Relaxed surfaces of TlZn2Cl5 (Fd-3m)

Miller indices refer to the conventional cell with roughly a = 15.1 Å. A slab's termination, or an adsorbate's site, needn't be the most stable one. Unless it was free, the lattice is the bulk crystal's, which may come from another functional.

A (111) slab (80 Cl, 16 Tl and 32 Zn atoms), relaxed in r2SCAN+rVV10 with the first 66 atoms held:
128
Lattice="10.7206 0 0 0 18.5686 0 0 0 31.9066" pbc="T T F"
Tl 8.04 4.642 11.577
Tl 2.68 13.926 11.577
Cl 0.802 2.632 12.016
Cl 4.558 2.632 12.016
Cl 8.04 8.663 12.016
Cl 6.162 11.916 12.016
Cl 9.919 11.916 12.016
Cl 2.68 17.947 12.016
Zn 2.68 1.547 12.74
Zn 8.04 10.832 12.74
Zn 8.04 0.581 13.423
Zn 0.837 6.673 13.423
Zn 4.523 6.673 13.423
Zn 2.68 9.865 13.423
Zn 6.198 15.957 13.423
Zn 9.883 15.957 13.423
Cl 8.04 2.65 14.155
Cl 2.68 5.568 14.204
Cl 6.315 5.638 14.155
Cl 9.766 5.638 14.155
Cl 0.802 8.821 14.204
Cl 4.558 8.821 14.204
Cl 2.68 11.934 14.155
Cl 0.955 14.923 14.155
Cl 4.406 14.923 14.155
Cl 8.04 14.852 14.204
Cl 6.162 18.106 14.204
Cl 9.919 18.106 14.204
Cl 2.68 1.547 14.934
Cl 8.04 10.832 14.934
Tl 0 3.095 15.953
Tl 5.36 3.095 15.953
Tl 8.04 7.737 15.953
Tl 0 12.379 15.953
Tl 5.36 12.379 15.953
Tl 2.68 17.021 15.953
Cl 8.04 4.642 16.973
Cl 2.68 13.926 16.973
Cl 8.04 0.621 17.702
Cl 0.802 6.652 17.702
Cl 4.558 6.652 17.702
Cl 2.68 9.906 17.702
Cl 6.162 15.937 17.702
Cl 9.919 15.937 17.702
Cl 0.955 0.551 17.752
Cl 4.406 0.551 17.752
Cl 2.68 3.54 17.752
Cl 6.315 9.835 17.752
Cl 9.766 9.835 17.752
Cl 8.04 12.824 17.752
Zn 2.68 5.609 18.483
Zn 0.837 8.801 18.483
Zn 4.523 8.801 18.483
Zn 8.04 14.893 18.483
Zn 6.198 18.085 18.483
Zn 9.883 18.085 18.483
Zn 8.04 4.642 19.167
Zn 2.68 13.926 19.167
Cl 6.162 3.558 19.891
Cl 9.919 3.558 19.891
Cl 8.04 6.811 19.891
Cl 0.802 12.842 19.891
Cl 4.558 12.842 19.891
Cl 2.68 16.095 19.891
Tl 2.68 1.547 20.33
Tl 8.04 10.832 20.33
Tl 2.343 10.915 7.738
Tl 7.966 1.258 7.912
Tl 5.419 6.419 7.923
Cl 2.59 7.741 8.128
Cl 8.093 16.883 8.119
Cl 0.88 0.446 8.961
Cl 4.585 0.504 8.979
Cl 9.688 3.538 9.007
Cl 6.237 3.716 8.977
Cl 2.636 3.777 9.012
Cl 8.207 6.627 8.974
Cl 6.214 9.654 8.992
Cl 9.967 9.858 8.995
Cl 4.281 12.727 8.96
Cl 7.919 13.004 8.967
Cl 0.839 13.107 8.961
Cl 2.874 15.82 9.057
Zn 0.81 2.58 9.732
Zn 4.443 2.621 9.745
Zn 8.169 8.688 9.742
Zn 6.133 11.845 9.736
Zn 9.806 12.046 9.744
Zn 2.731 17.864 9.72
Zn 2.558 7.705 10.332
Zn 8.05 16.84 10.306
Cl 8.041 0.494 11.11
Cl 0.742 6.631 11.143
Cl 4.484 6.663 11.105
Cl 2.653 9.864 11.116
Cl 6.163 15.887 11.148
Cl 9.938 15.882 11.15
Cl 2.677 5.504 20.762
Cl 0.864 8.776 20.802
Cl 4.548 8.779 20.8
Cl 8.019 14.81 20.759
Cl 6.15 18.063 20.76
Cl 9.838 18.052 20.785
Zn 2.715 7.603 21.557
Zn 7.946 16.941 21.617
Zn 6.117 3.418 22.183
Zn 9.953 3.67 22.168
Zn 7.851 6.687 22.151
Zn 0.852 12.814 22.17
Zn 4.617 13.027 22.158
Zn 2.601 16.093 22.176
Cl 4.429 2.277 22.861
Cl 6.029 5.633 22.904
Cl 9.845 5.865 22.901
Cl 7.796 8.791 22.943
Cl 9.873 11.614 22.914
Cl 2.791 11.775 22.905
Cl 6.415 11.979 22.902
Cl 0.78 14.93 22.943
Cl 4.526 15.127 22.931
Cl 2.41 18.141 22.922
Cl 8.118 2.568 22.954
Cl 1.054 2.767 22.95
Cl 2.712 7.655 23.77
Cl 8.054 16.937 23.795
Tl 10.653 8.987 24.023
Tl 10.45 0.228 24.075
Tl 5.116 9.613 24.093

A (310) slab (100 Cl, 20 Tl and 40 Zn atoms), relaxed in r2SCAN+rVV10 with the first 98 atoms held:
160
Lattice="15.1612 0 0 0 23.9719 0 0 0 30.4906" pbc="T T F"
Tl 0 7.192 11.65
Tl 7.581 19.178 11.65
Cl 9.476 2.274 12.008
Zn 10.779 6.443 12.024
Cl 14.486 10.36 11.994
Cl 13.266 14.26 12.008
Zn 11.963 18.429 12.024
Cl 8.256 22.346 11.994
Cl 3.115 6.338 12.076
Zn 6.989 10.413 12.099
Cl 4.465 18.324 12.076
Zn 0.592 22.399 12.099
Cl 5.685 0.84 12.725
Cl 1.895 12.826 12.725
Cl 6.819 4.794 12.848
Cl 12.132 4.794 12.848
Tl 11.371 10.787 12.848
Cl 0.761 16.78 12.848
Cl 10.61 16.78 12.848
Tl 11.371 22.773 12.848
Cl 5.685 8.749 12.971
Cl 1.895 20.735 12.971
Cl 3.115 3.251 13.62
Zn 0.592 11.162 13.597
Cl 4.465 15.237 13.62
Zn 6.989 23.148 13.597
Zn 10.779 3.146 13.672
Cl 9.476 7.314 13.688
Cl 8.256 11.214 13.702
Zn 11.963 15.132 13.672
Cl 13.266 19.3 13.688
Cl 14.486 23.2 13.702
Tl 0 2.397 14.047
Tl 7.581 14.383 14.047
Zn 4.382 1.648 14.421
Cl 0.675 5.566 14.392
Cl 1.895 9.466 14.405
Zn 3.198 13.634 14.421
Cl 6.906 17.552 14.392
Cl 5.685 21.452 14.405
Cl 12.046 1.543 14.474
Zn 8.173 5.619 14.496
Cl 10.696 13.529 14.474
Zn 14.569 17.605 14.496
Cl 13.266 8.032 15.123
Cl 9.476 20.018 15.123
Cl 3.029 0 15.245
Cl 8.342 0 15.245
Tl 3.79 5.993 15.245
Cl 4.551 11.986 15.245
Cl 14.4 11.986 15.245
Tl 3.79 17.979 15.245
Cl 9.476 3.954 15.368
Cl 13.266 15.94 15.368
Zn 14.569 6.367 15.994
Cl 10.696 10.443 16.017
Zn 8.173 18.353 15.994
Cl 12.046 22.428 16.017
Cl 5.685 2.52 16.085
Cl 6.906 6.42 16.099
Zn 3.198 10.338 16.069
Cl 1.895 14.506 16.085
Cl 0.675 18.406 16.099
Zn 4.382 22.324 16.069
Tl 7.581 9.589 16.444
Tl 0 21.575 16.444
Cl 14.486 0.772 16.789
Cl 13.266 4.672 16.803
Zn 11.963 8.84 16.818
Cl 8.256 12.758 16.789
Cl 9.476 16.658 16.803
Zn 10.779 20.826 16.818
Zn 6.989 0.824 16.894
Cl 4.465 8.735 16.871
Zn 0.592 12.81 16.894
Cl 3.115 20.721 16.871
Cl 1.895 3.237 17.52
Cl 5.685 15.223 17.52
Tl 11.371 1.199 17.643
Cl 0.761 7.192 17.643
Cl 10.61 7.192 17.643
Tl 11.371 13.185 17.643
Cl 6.819 19.178 17.643
Cl 12.132 19.178 17.643
Cl 1.895 11.146 17.765
Cl 5.685 23.132 17.765
Zn 0.592 1.573 18.391
Cl 4.465 5.648 18.414
Zn 6.989 13.559 18.391
Cl 3.115 17.634 18.414
Cl 8.256 1.625 18.496
Zn 11.963 5.543 18.467
Cl 13.266 9.712 18.482
Cl 14.486 13.611 18.496
Zn 10.779 17.529 18.467
Cl 9.476 21.697 18.482
Tl 7.581 4.794 18.841
Tl 0 16.78 18.841
Cl 14.153 19.899 7.241
Cl 8.517 7.55 7.345
Cl 5.84 10.161 8.08
Cl 1.711 22.385 8.077
Cl 3.291 12.824 8.65
Zn 0.314 20.625 8.741
Zn 7.26 8.495 8.784
Cl 4.265 0.995 8.88
Tl 6.975 0.13 9.527
Cl 6.978 3.11 9.543
Zn 4.455 11.197 9.529
Cl 0.629 15.108 9.502
Cl 1.802 19.072 9.639
Zn 3.044 23.252 9.63
Cl 5.781 6.89 9.762
Cl 9.493 5.639 10.353
Cl 13.277 17.644 10.384
Cl 3.076 9.588 10.483
Tl 3.338 15.134 10.452
Cl 4.486 21.659 10.507
Tl 4.212 3.818 10.618
Cl 8.386 9.456 10.594
Cl 14.336 21.571 10.563
Zn 14.593 15.937 11.126
Zn 8.199 4.011 11.164
Zn 4.437 7.951 11.226
Zn 3.143 19.887 11.233
Cl 12.148 8.013 11.305
Cl 5.672 12.092 11.315
Cl 10.591 20.041 11.344
Cl 1.908 0.17 11.431
Cl 10.591 3.931 19.147
Cl 1.908 23.802 19.06
Cl 5.672 11.88 19.175
Cl 12.148 15.959 19.185
Zn 3.143 4.085 19.257
Zn 4.437 16.021 19.265
Zn 8.199 19.961 19.327
Zn 14.593 8.035 19.364
Cl 14.336 2.401 19.927
Cl 8.386 14.516 19.897
Tl 4.212 20.154 19.873
Cl 4.486 2.313 19.983
Tl 3.338 8.838 20.039
Cl 3.076 14.384 20.007
Cl 13.277 6.328 20.106
Cl 9.493 18.333 20.138
Cl 5.781 17.081 20.729
Zn 3.044 0.72 20.861
Cl 1.802 4.9 20.851
Cl 6.978 20.862 20.948
Cl 0.629 8.864 20.988
Zn 4.455 12.775 20.961
Tl 6.975 23.842 20.964
Cl 4.265 22.977 21.61
Zn 0.314 3.347 21.75
Zn 7.26 15.477 21.707
Cl 3.291 11.148 21.841
Cl 1.711 1.587 22.414
Cl 5.84 13.811 22.411
Cl 8.517 16.422 23.146
Cl 14.153 4.073 23.25

A (110) slab (40 Cl, 8 Tl and 16 Zn atoms), relaxed in r2SCAN+rVV10 with the first 18 atoms held:
64
Lattice="10.7206 0 0 0 15.1612 0 0 0 27.0296" pbc="T T F"
Cl 8.04 0.675 12.56
Cl 2.68 14.486 12.56
Cl 0.802 5.685 12.713
Cl 4.558 5.685 12.713
Zn 2.68 6.989 12.678
Zn 8.04 8.173 12.678
Cl 6.162 9.476 12.713
Cl 9.919 9.476 12.713
Tl 8.04 3.79 13.515
Tl 2.68 11.371 13.515
Cl 0.802 1.895 14.317
Cl 4.558 1.895 14.317
Cl 6.162 13.266 14.317
Cl 9.919 13.266 14.317
Zn 2.68 0.592 14.352
Zn 8.04 14.569 14.352
Cl 8.04 6.906 14.469
Cl 2.68 8.256 14.469
Cl 8.04 6.422 7.337
Cl 2.68 8.739 7.337
Zn 2.68 7.305 8.904
Zn 8.04 7.856 8.904
Cl 0.842 5.873 9.025
Cl 4.518 5.873 9.025
Cl 6.202 9.288 9.025
Cl 9.879 9.288 9.025
Zn 0.806 4.439 10.704
Zn 4.554 4.439 10.704
Zn 6.167 10.722 10.704
Zn 9.914 10.722 10.704
Cl 2.68 3.089 10.88
Cl 8.04 12.073 10.88
Tl 0 0 10.963
Tl 5.36 0 10.963
Cl 6.249 3.049 11.004
Cl 9.832 3.049 11.004
Cl 8.04 6.706 10.99
Cl 2.68 8.456 10.99
Cl 0.888 12.112 11.004
Cl 4.472 12.112 11.004
Tl 0 7.581 15.544
Tl 5.36 7.581 15.544
Cl 2.68 4.6 16.117
Cl 8.04 10.561 16.117
Zn 0.853 3.231 16.15
Zn 4.507 3.231 16.15
Zn 6.213 11.93 16.15
Zn 9.867 11.93 16.15
Cl 8.04 0.73 16.257
Cl 6.284 4.546 16.31
Cl 9.797 4.546 16.31
Cl 0.923 10.615 16.31
Cl 4.437 10.615 16.31
Cl 2.68 14.432 16.257
Cl 0.811 1.936 18.036
Cl 4.549 1.936 18.036
Cl 6.171 13.225 18.036
Cl 9.91 13.225 18.036
Zn 2.68 0.614 18.163
Zn 8.04 14.547 18.163
Tl 8.04 3.218 18.477
Tl 2.68 11.943 18.477
Cl 8.04 0.622 19.962
Cl 2.68 14.539 19.962
